Relaxed structures: P-3m1 HfSe2(0001) on P63mc GaN(0001)A

3 cells of HfSe2(0001) on 4 of GaN(0001)A, with [01-10] along [11-20]; the film is strained by −2.1% and −2.1% in the plane and +1.9% along its normal. The learned potential PET-MAD placed the film on the substrate, for up to three pairs of terminations. DFT then relaxed up to 6 Å on each side of the interface, with the rest of the substrate held and the rest of the film rigid, and the same atoms of each slab alone.

The strained slab of P-3m1 HfSe2(0001) alone (12 Hf and 24 Se atoms), relaxed in r2SCAN+rVV10:
36
Lattice="6.3647 0 0 -3.1824 5.512 0 0 0 35.84" pbc="T T F"
Se 1.717 1.774 6.877
Se -1.465 3.611 6.877
Se 1.717 5.449 6.877
Hf -0.403 1.768 8.464
Hf 2.779 3.606 8.465
Hf -0.403 5.443 8.465
Se 3.842 1.776 10.05
Se 0.659 3.613 10.05
Se -2.524 5.45 10.05
Se 1.72 1.768 13.121
Se -1.462 3.606 13.121
Se 1.72 5.443 13.121
Hf -0.398 1.77 14.712
Hf 2.785 3.607 14.712
Hf -0.398 5.445 14.712
Se 3.843 1.771 16.303
Se 0.661 3.608 16.303
Se -2.522 5.445 16.303
Se 1.72 1.768 19.427
Se -1.462 3.606 19.427
Se 1.72 5.443 19.427
Hf -0.398 1.77 21.018
Hf 2.785 3.607 21.018
Hf -0.398 5.445 21.018
Se 3.843 1.771 22.609
Se 0.661 3.608 22.609
Se -2.522 5.445 22.609
Se 1.715 1.774 25.789
Se -1.467 3.611 25.789
Se 1.715 5.449 25.789
Hf -0.403 1.768 27.376
Hf 2.779 3.606 27.376
Hf -0.403 5.443 27.376
Se 3.839 1.775 28.963
Se 0.657 3.612 28.963
Se -2.525 5.45 28.963

The interface (36 Ga, 12 Hf, 36 N and 24 Se atoms), relaxed in r2SCAN+rVV10:
108
Lattice="6.3647 0 0 -3.1824 5.512 0 0 0 61.44" pbc="T T F"
Ga 3.207 3.675 6.812
N 3.183 3.672 8.745
N 1.587 0.918 8.892
N 4.774 0.918 8.891
N -0.002 3.671 8.892
Ga -0.001 1.836 9.285
Ga 3.182 1.805 9.337
Ga -1.565 4.608 9.338
Ga 1.565 4.607 9.335
N 0.001 1.837 11.349
N 3.183 1.847 11.345
N -1.599 4.588 11.346
N 1.6 4.588 11.345
Ga 1.589 0.92 11.918
Ga 4.778 0.92 11.917
Ga 0.001 3.671 11.918
Ga 3.183 3.675 11.942
N 1.591 0.919 13.901
N 4.774 0.919 13.901
N 0 3.675 13.901
N 3.182 3.675 13.901
Ga 0 1.837 14.54
Ga 3.182 1.837 14.54
Ga -1.591 4.593 14.54
Ga 1.591 4.593 14.54
N 0 1.837 16.492
N 3.182 1.837 16.492
N -1.591 4.593 16.492
N 1.591 4.593 16.492
Ga 1.591 0.919 17.131
Ga 4.774 0.919 17.131
Ga 0 3.675 17.131
Ga 3.182 3.675 17.131
N 1.591 0.919 19.084
N 4.774 0.919 19.084
N 0 3.675 19.084
N 3.182 3.675 19.084
Ga 0 1.837 19.723
Ga 3.182 1.837 19.723
Ga -1.591 4.593 19.723
Ga 1.591 4.593 19.723
N 0 1.837 21.675
N 3.182 1.837 21.675
N -1.591 4.593 21.675
N 1.591 4.593 21.675
Ga 1.591 0.919 22.314
Ga 4.774 0.919 22.314
Ga 0 3.675 22.314
Ga 3.182 3.675 22.314
N 1.591 0.919 24.267
N 4.774 0.919 24.267
N 0 3.675 24.267
N 3.182 3.675 24.267
Ga 0 1.837 24.906
Ga 3.182 1.837 24.906
Ga -1.591 4.593 24.906
Ga 1.591 4.593 24.906
N 1.589 4.592 26.844
N 3.191 1.818 26.863
N 0.006 1.854 26.862
N -1.614 4.59 26.863
Ga 1.588 0.917 27.431
Ga 4.798 0.891 27.521
Ga 0.007 3.709 27.52
Ga 3.143 3.662 27.519
N 3.162 3.593 29.447
N -0.065 3.723 29.448
N 1.586 0.915 29.477
N 4.844 0.944 29.451
Ga -1.677 4.559 29.85
Ga 3.243 1.78 29.854
Ga 0.01 1.919 29.863
Se 3.639 0.903 32.541
Se 0.484 2.681 32.542
Se 3.703 4.574 32.542
Hf 1.549 4.559 34.105
Hf 1.548 0.88 34.216
Hf 4.729 2.72 34.166
Se 5.768 0.864 35.738
Se 2.603 2.75 35.737
Se -0.544 4.545 35.737
Se 3.656 0.863 38.805
Se 0.474 2.701 38.805
Se 3.656 4.538 38.805
Hf 1.538 0.865 40.396
Hf 4.721 2.702 40.396
Hf 1.538 4.54 40.396
Se 5.779 0.865 41.987
Se 2.597 2.703 41.987
Se -0.586 4.54 41.987
Se 3.656 0.863 45.111
Se 0.474 2.701 45.111
Se 3.656 4.538 45.111
Hf 1.538 0.865 46.702
Hf 4.721 2.702 46.702
Hf 1.538 4.54 46.702
Se 5.779 0.865 48.293
Se 2.597 2.703 48.293
Se -0.586 4.54 48.293
Se 3.651 0.868 51.473
Se 0.469 2.706 51.473
Se 3.651 4.543 51.473
Hf 1.533 0.863 53.06
Hf 4.715 2.7 53.06
Hf 1.533 4.537 53.06
Se 5.776 0.87 54.647
Se 2.593 2.707 54.647
Se -0.589 4.544 54.647
